Relaxed structures: Ag(001) on Hf-ended SrHfO3(101) (orthorhombic perovskite structure)

The metal film is strained to fit the substrate, and the learned potential PET-MAD placed it. DFT then relaxed the substrate's upper half and the film's two nearest planes, with the rest of the film rigid.

The substrate's slab alone (12 Hf, 36 O and 12 Sr atoms), relaxed in r2SCAN+rVV10:
60
Lattice="0 -8.1393 0 8.1563 0 0 0 0 29.9516" pbc="T T F"
O 6.045 -7.808 5.519
O 6.045 -4.402 5.519
O 2.281 -3.724 5.5
O 2.281 -0.348 5.5
Sr 0.369 -2.035 5.574
Sr 4.061 -2.036 5.59
Sr 4.154 -6.105 5.717
Sr 7.92 -6.105 5.688
O 1.788 -6.105 7.154
O 0.062 -3.698 7.348
O 0.062 -0.373 7.348
O 5.749 -2.035 7.35
Hf 2.1 -8.119 7.498
Hf 2.1 -4.091 7.498
Hf 6.171 -4.058 7.513
Hf 6.171 -0.013 7.513
O 4.136 -7.763 7.739
O 4.136 -4.447 7.739
O 6.572 -6.105 7.79
O 2.399 -2.035 7.832
Sr 0.141 -2.035 9.475
Sr 4.247 -2.035 9.549
O 1.866 -7.838 9.585
O 1.866 -4.372 9.585
O 6.409 -3.755 9.592
O 6.409 -0.316 9.592
Sr 4.013 -6.105 9.701
Sr 8.139 -6.105 9.743
O 5.948 -6.104 11.267
O 4.13 -3.784 11.392
O 1.767 -2.034 11.365
O 4.131 -0.284 11.391
Hf 2.083 -4.062 11.611
Hf 6.18 -4.064 11.605
Hf 2.083 -0.006 11.611
Hf 6.18 -0.004 11.605
O 0.053 -7.83 11.862
O 2.426 -6.104 11.901
O 0.053 -4.377 11.862
O 6.386 -2.034 12.009
O 5.926 -7.823 13.66
O 5.925 -4.379 13.66
O 2.293 -3.724 13.673
Sr 4.247 -2.034 13.676
O 2.293 -0.346 13.673
Sr 0.015 -6.103 13.838
Sr 0.102 -2.034 13.752
Sr 4.054 -6.103 13.876
O 2.031 -6.103 15.449
O 0.045 -4.026 15.396
O 6.149 -2.033 15.4
O 0.045 -0.04 15.395
Hf 6.145 -8.102 15.587
Hf 6.145 -4.102 15.588
Hf 2.103 -4.004 15.608
Hf 2.103 -0.063 15.608
O 4.123 -8.089 15.781
O 4.123 -4.116 15.782
O 6.286 -6.102 15.916
O 2.034 -2.033 16.039

The strained film alone (32 Ag atoms), relaxed in r2SCAN+rVV10:
32
Lattice="0 -8.1393 0 8.1563 0 0 0 0 29.9516" pbc="T T F"
Ag 1.869 -6.975 18.187
Ag 5.947 -6.975 18.187
Ag 3.908 -4.941 18.187
Ag 7.986 -4.941 18.187
Ag 1.869 -2.906 18.187
Ag 5.947 -2.906 18.187
Ag 3.908 -0.871 18.187
Ag 7.986 -0.871 18.187
Ag 3.909 -6.975 20.192
Ag 7.987 -6.975 20.192
Ag 1.87 -4.94 20.192
Ag 5.948 -4.94 20.192
Ag 3.909 -2.905 20.192
Ag 7.987 -2.905 20.192
Ag 1.87 -0.87 20.192
Ag 5.948 -0.87 20.192
Ag 1.872 -6.972 22.226
Ag 5.95 -6.972 22.226
Ag 3.911 -4.938 22.226
Ag 7.989 -4.938 22.226
Ag 1.872 -2.903 22.226
Ag 5.95 -2.903 22.226
Ag 3.911 -0.868 22.226
Ag 7.989 -0.868 22.226
Ag 3.911 -6.972 24.264
Ag 7.989 -6.972 24.264
Ag 1.872 -4.938 24.264
Ag 5.95 -4.938 24.264
Ag 3.911 -2.903 24.264
Ag 7.989 -2.903 24.264
Ag 1.872 -0.868 24.264
Ag 5.95 -0.868 24.264
